Relaxed structures: Pm-3m RbGeI3(110) on P-4m2 HgCdTe2(100) [zincblende (110)]

2 cells of RbGeI3(110) on 3 of HgCdTe2(100), with [1-10] along [011]; the film is strained by −2.6% and −3.1% in the plane and +2.3% along its normal. The learned potential PET-MAD placed the film on the substrate, for up to three pairs of terminations. DFT then relaxed up to 6 Å on each side of the interface, with the rest of the substrate held and the rest of the film rigid, and the same atoms of each slab alone.

The interface (15 Cd, 12 Ge, 15 Hg, 36 I, 12 Rb and 30 Te atoms), relaxed in r2SCAN+rVV10:
120
Lattice="4.6089 6.5552 0 -9.2178 6.5552 0 0 0 61.44" pbc="T T F"
Te -2.307 4.779 6.967
Te 2.302 4.779 6.967
Te -2.307 11.334 6.967
Hg -4.61 6.106 7.765
Hg -0.001 6.106 7.765
Hg -4.61 12.661 7.765
Cd -2.302 3.359 9.407
Cd 2.307 3.359 9.407
Cd -2.302 9.914 9.407
Te 0.002 1.704 9.509
Te -4.607 8.259 9.509
Te 0.002 8.259 9.509
Hg 0 0 11.789
Te -2.304 4.909 11.789
Te 2.304 4.909 11.789
Hg -4.609 6.555 11.789
Hg 0 6.555 11.789
Te -2.304 11.464 11.789
Te 0 1.646 14.094
Cd -2.304 3.278 14.094
Cd 2.304 3.278 14.094
Te -4.609 8.201 14.094
Te 0 8.201 14.094
Cd -2.304 9.833 14.094
Hg 0 0 16.398
Te -2.304 4.909 16.398
Te 2.304 4.909 16.398
Hg -4.609 6.555 16.398
Hg 0 6.555 16.398
Te -2.304 11.464 16.398
Te 0 1.646 18.703
Cd -2.304 3.278 18.703
Cd 2.304 3.278 18.703
Te -4.609 8.201 18.703
Te 0 8.201 18.703
Cd -2.304 9.833 18.703
Hg 0 0 21.007
Te -2.304 4.909 21.007
Te 2.304 4.909 21.007
Hg -4.609 6.555 21.007
Hg 0 6.555 21.007
Te -2.304 11.464 21.007
Te 0 1.646 23.311
Cd -2.304 3.278 23.311
Cd 2.304 3.278 23.311
Te -4.609 8.201 23.311
Te 0 8.201 23.311
Cd -2.304 9.833 23.311
Te -6.806 4.951 25.537
Te 2.236 4.985 25.538
Hg -4.575 12.927 25.497
Te -2.354 4.983 25.597
Hg -0.087 6.719 25.735
Hg -4.575 6.793 25.78
Cd -2.295 9.604 27.567
Te 0.085 1.765 27.654
Cd -2.45 3.113 27.659
Cd -6.699 9.865 27.747
Te -4.587 8.128 28.229
Te -0.067 8.078 28.153
I -7.08 5.147 29.684
I 2.377 5.47 29.795
Ge -0.341 1.106 30.25
I -1.822 3.563 30.572
Ge -5.003 6.312 31.245
I -6.735 8.249 31.877
Rb 0.206 7.642 32.116
Rb -4.593 11.077 32.462
I -5.492 4.584 33.454
I -3.191 7.771 33.649
I -1.058 1.296 33.812
I 1.094 4.577 33.947
Rb -2.195 4.601 35.906
Ge 2.414 6.24 35.906
Rb -6.804 7.878 35.906
I 0.11 7.878 35.906
Ge -2.195 9.517 35.906
I -4.499 11.156 35.906
I -1.042 1.323 38.014
I -5.651 4.601 38.014
I 1.262 4.601 38.014
I -3.347 7.878 38.014
Ge 0.11 2.962 40.122
I -2.195 4.601 40.122
Ge -4.499 6.24 40.122
I -6.804 7.878 40.122
Rb 0.11 7.878 40.122
Rb -4.499 11.156 40.122
I -1.042 1.323 42.23
I -5.651 4.601 42.23
I 1.262 4.601 42.23
I -3.347 7.878 42.23
Rb -2.195 4.601 44.338
Ge 2.414 6.24 44.338
Rb -6.804 7.878 44.338
I 0.11 7.878 44.338
Ge -2.195 9.517 44.338
I -4.499 11.156 44.338
I -1.042 1.323 46.446
I -5.651 4.601 46.446
I 1.262 4.601 46.446
I -3.347 7.878 46.446
Ge 0.11 2.962 48.554
I -2.195 4.601 48.554
Ge -4.499 6.24 48.554
I -6.804 7.878 48.554
Rb 0.11 7.878 48.554
Rb -4.499 11.156 48.554
I 1.406 4.803 50.529
I -3.203 8.08 50.529
I -0.992 1.416 50.732
I -5.601 4.694 50.732
Rb -2.211 4.589 52.306
Rb -6.82 7.867 52.306
Ge 2.095 5.764 53.059
Ge -2.514 9.041 53.059
I 0.132 7.923 53.157
I -4.476 11.2 53.157
I 0.751 3.875 54.473
I -3.858 7.153 54.473

The strained slab of Pm-3m RbGeI3(110) alone (12 Ge, 36 I and 12 Rb atoms), relaxed in r2SCAN+rVV10:
60
Lattice="4.6089 6.5552 0 -9.2178 6.5552 0 0 0 38.4" pbc="T T F"
I -1.491 10.473 6.948
I 3.102 7.208 6.953
I -2.163 4.616 8.29
I -6.788 7.869 8.309
Ge -0.178 2.512 8.386
Ge -4.783 5.785 8.382
Rb 0.123 7.874 9.108
Rb -4.473 11.166 9.101
I 1.362 4.72 10.695
I -3.256 8 10.698
I -0.871 1.549 10.895
I -5.465 4.811 10.891
Rb -2.163 4.611 12.877
Ge 2.446 6.25 12.877
Rb -6.772 7.889 12.877
I 0.141 7.889 12.877
Ge -2.163 9.528 12.877
I -4.468 11.166 12.877
I -1.011 1.334 14.985
I -5.62 4.611 14.985
I 1.293 4.611 14.985
I -3.315 7.889 14.985
Ge 0.141 2.973 17.093
I -2.163 4.611 17.093
Ge -4.468 6.25 17.093
I -6.772 7.889 17.093
Rb 0.141 7.889 17.093
Rb -4.468 11.166 17.093
I -1.011 1.334 19.201
I -5.62 4.611 19.201
I 1.293 4.611 19.201
I -3.315 7.889 19.201
Rb -2.163 4.611 21.309
Ge 2.446 6.25 21.309
Rb -6.772 7.889 21.309
I 0.141 7.889 21.309
Ge -2.163 9.528 21.309
I -4.468 11.166 21.309
I -1.011 1.334 23.417
I -5.62 4.611 23.417
I 1.293 4.611 23.417
I -3.315 7.889 23.417
Ge 0.141 2.973 25.525
I -2.163 4.611 25.525
Ge -4.468 6.25 25.525
I -6.772 7.889 25.525
Rb 0.141 7.889 25.525
Rb -4.468 11.166 25.525
I 1.438 4.813 27.5
I -3.171 8.091 27.5
I -0.96 1.427 27.702
I -5.569 4.704 27.702
Rb -2.18 4.599 29.277
Rb -6.789 7.877 29.277
Ge 2.126 5.774 30.03
Ge -2.482 9.052 30.03
I 0.164 7.933 30.128
I -4.445 11.211 30.128
I 0.782 3.886 31.444
I -3.827 7.163 31.444

The interface (15 Cd, 12 Ge, 15 Hg, 36 I, 12 Rb and 30 Te atoms), relaxed in r2SCAN+rVV10:
120
Lattice="4.6089 6.5552 0 -9.2178 6.5552 0 0 0 61.44" pbc="T T F"
Te 0.003 1.511 6.915
Te -4.606 8.066 6.915
Te 0.003 8.066 6.915
Cd -2.301 2.846 7.736
Cd -6.91 9.401 7.736
Cd -2.301 9.401 7.736
Hg 0.003 0.12 9.338
Hg -4.606 6.675 9.338
Hg 0.003 6.675 9.338
Te -6.912 4.975 9.506
Te -2.304 4.975 9.506
Te 2.305 4.975 9.506
Te 0 1.646 11.76
Cd -2.304 3.278 11.76
Cd 2.304 3.278 11.76
Te -4.609 8.201 11.76
Te 0 8.201 11.76
Cd -2.304 9.833 11.76
Hg 0 0 14.065
Te -2.304 4.909 14.065
Te 2.304 4.909 14.065
Hg -4.609 6.555 14.065
Hg 0 6.555 14.065
Te -2.304 11.464 14.065
Te 0 1.646 16.369
Cd -2.304 3.278 16.369
Cd 2.304 3.278 16.369
Te -4.609 8.201 16.369
Te 0 8.201 16.369
Cd -2.304 9.833 16.369
Hg 0 0 18.674
Te -2.304 4.909 18.674
Te 2.304 4.909 18.674
Hg -4.609 6.555 18.674
Hg 0 6.555 18.674
Te -2.304 11.464 18.674
Te 0 1.646 20.978
Cd -2.304 3.278 20.978
Cd 2.304 3.278 20.978
Te -4.609 8.201 20.978
Te 0 8.201 20.978
Cd -2.304 9.833 20.978
Hg 0 0 23.283
Te -2.304 4.909 23.283
Te 2.304 4.909 23.283
Hg -4.609 6.555 23.283
Hg 0 6.555 23.283
Te -2.304 11.464 23.283
Te 0.042 8.249 25.513
Te -4.609 8.337 25.474
Te -0.056 1.72 25.55
Cd -2.251 9.851 25.629
Cd -2.32 3.431 25.72
Cd 2.246 3.363 25.674
Hg 0.06 6.207 27.382
Hg -4.243 6.499 27.48
Hg -4.814 12.811 27.452
Te -6.805 5.148 27.734
Te 2.247 4.712 28.117
Te -2.233 4.812 28.174
I -0.021 8.373 29.686
I -4.436 8.876 29.799
Ge -2.677 11.026 30.384
I -8.825 6.811 30.619
Ge -2.631 2.939 31.274
I -4.29 4.931 31.917
Rb 2.58 4.314 32.205
Rb -2.18 7.777 32.475
I 1.526 7.829 33.48
I -0.787 4.466 33.785
I -3.244 11.099 33.823
I -5.681 7.822 34.002
Rb 0.247 1.306 35.953
Rb -4.361 4.584 35.953
I 2.552 4.584 35.953
Ge 0.247 6.223 35.953
I -2.057 7.861 35.953
Ge -4.361 9.5 35.953
I -0.905 4.584 38.061
I -5.514 7.861 38.061
I 1.4 7.861 38.061
I -3.209 11.139 38.061
I 0.247 1.306 40.169
Ge -2.057 2.945 40.169
I -4.361 4.584 40.169
Rb 2.552 4.584 40.169
Ge -6.666 6.223 40.169
Rb -2.057 7.861 40.169
I -0.905 4.584 42.277
I -5.514 7.861 42.277
I 1.4 7.861 42.277
I -3.209 11.139 42.277
Rb 0.247 1.306 44.385
Rb -4.361 4.584 44.385
I 2.552 4.584 44.385
Ge 0.247 6.223 44.385
I -2.057 7.861 44.385
Ge -4.361 9.5 44.385
I -0.905 4.584 46.493
I -5.514 7.861 46.493
I 1.4 7.861 46.493
I -3.209 11.139 46.493
I 0.247 1.306 48.601
Ge -2.057 2.945 48.601
I -4.361 4.584 48.601
Rb 2.552 4.584 48.601
Ge -6.666 6.223 48.601
Rb -2.057 7.861 48.601
I -0.761 4.786 50.576
I -5.37 8.063 50.576
I 1.45 7.954 50.779
I -3.159 11.232 50.779
Rb 0.231 1.294 52.353
Rb -4.378 4.572 52.353
Ge -0.072 5.747 53.106
Ge -4.681 9.024 53.106
I 2.575 4.628 53.204
I -2.034 7.906 53.204
I -1.416 3.858 54.52
I -6.025 7.136 54.52
